Relaxed structures: P21/c MoO2(10-1) on Fm-3m Al(111)

1 cell of MoO2(10-1) on 4 of Al(111), with [010] along [1-21]; the film is strained by +1.0% and +0.1% in the plane and −0.7% along its normal. The learned potential PET-MAD placed the film on the substrate, for up to three pairs of terminations. DFT then relaxed up to 6 Å on each side of the interface, with the rest of the substrate held and the rest of the film rigid, and the same atoms of each slab alone.

The interface (24 Al, 10 Mo and 20 O atoms), relaxed in r2SCAN+rVV10:
54
Lattice="0 4.8717 0 -5.6254 0 0 0 0 38.4" pbc="T T F"
Al -4.221 0.803 6.761
Al -1.408 0.803 6.761
Al -2.814 3.239 6.761
Al -0.002 3.239 6.761
Al -5.624 1.62 9.08
Al -2.811 1.62 9.08
Al -4.217 4.056 9.08
Al -1.405 4.056 9.08
Al -2.813 0 11.376
Al 0 0 11.376
Al -4.219 2.436 11.376
Al -1.406 2.436 11.376
Al -4.219 0.812 13.673
Al -1.406 0.812 13.673
Al -2.813 3.248 13.673
Al 0 3.248 13.673
Al -4.179 4.046 15.911
Al -1.443 4.048 15.905
Al -2.807 1.585 16.056
Al -5.618 1.559 16.291
Al -0.003 3.851 18.033
Al -2.821 3.396 18.194
Al -5.516 1.556 19.061
O -5.58 4.763 19.62
O -2.796 4.538 19.66
Al -2.787 1.386 19.93
Mo -1.201 3.336 20.53
Mo -4.368 3.359 20.625
O -2.756 2.263 21.543
O -0.021 2.269 21.785
O -1.397 4.692 21.967
O -4.222 4.805 22.116
Mo -2.655 0.862 23.084
Mo -0.159 0.867 23.139
O -4.184 1.841 24.057
O -1.464 1.954 24.222
O -2.807 4.384 24.408
O -0.075 4.28 24.535
Mo -4.099 3.264 25.424
Mo -1.619 3.348 25.592
O -0.02 2.356 26.488
O -2.901 2.264 26.657
O -4.247 4.669 26.806
O -1.531 4.788 26.966
Mo -5.557 0.91 27.829
Mo -3.065 0.859 27.959
O -1.443 1.848 28.935
O -4.367 1.935 29.063
O -0.085 4.416 29.287
O -2.942 4.377 29.468
Mo -1.441 3.233 30.195
Mo -4.463 3.29 30.351
O -2.913 2.696 31.319
O -0.208 3.252 31.658

The strained slab of P21/c MoO2(10-1) alone (10 Mo and 20 O atoms), relaxed in r2SCAN+rVV10:
30
Lattice="0 4.8717 0 -5.6254 0 0 0 0 25.6" pbc="T T F"
O -5.441 3.12 6.67
O -2.757 4.057 7.107
Mo -1.222 3.274 7.891
Mo -4.215 3.349 8.12
O -2.732 2.206 8.82
O -5.596 2.17 9.033
O -1.31 4.588 9.286
O -4.237 4.733 9.399
Mo -2.614 0.829 10.344
Mo -0.147 0.797 10.469
O -4.162 1.791 11.329
O -1.445 1.905 11.512
O -2.79 4.336 11.682
O -0.057 4.232 11.848
Mo -4.08 3.22 12.715
Mo -1.6 3.304 12.884
O -0.001 2.312 13.78
O -2.883 2.221 13.949
O -4.228 4.626 14.098
O -1.512 4.745 14.258
Mo -5.538 0.867 15.12
Mo -3.046 0.815 15.25
O -1.424 1.805 16.226
O -4.348 1.892 16.354
O -0.066 4.373 16.578
O -2.922 4.333 16.759
Mo -1.422 3.19 17.486
Mo -4.444 3.247 17.643
O -2.894 2.653 18.61
O -0.189 3.209 18.949
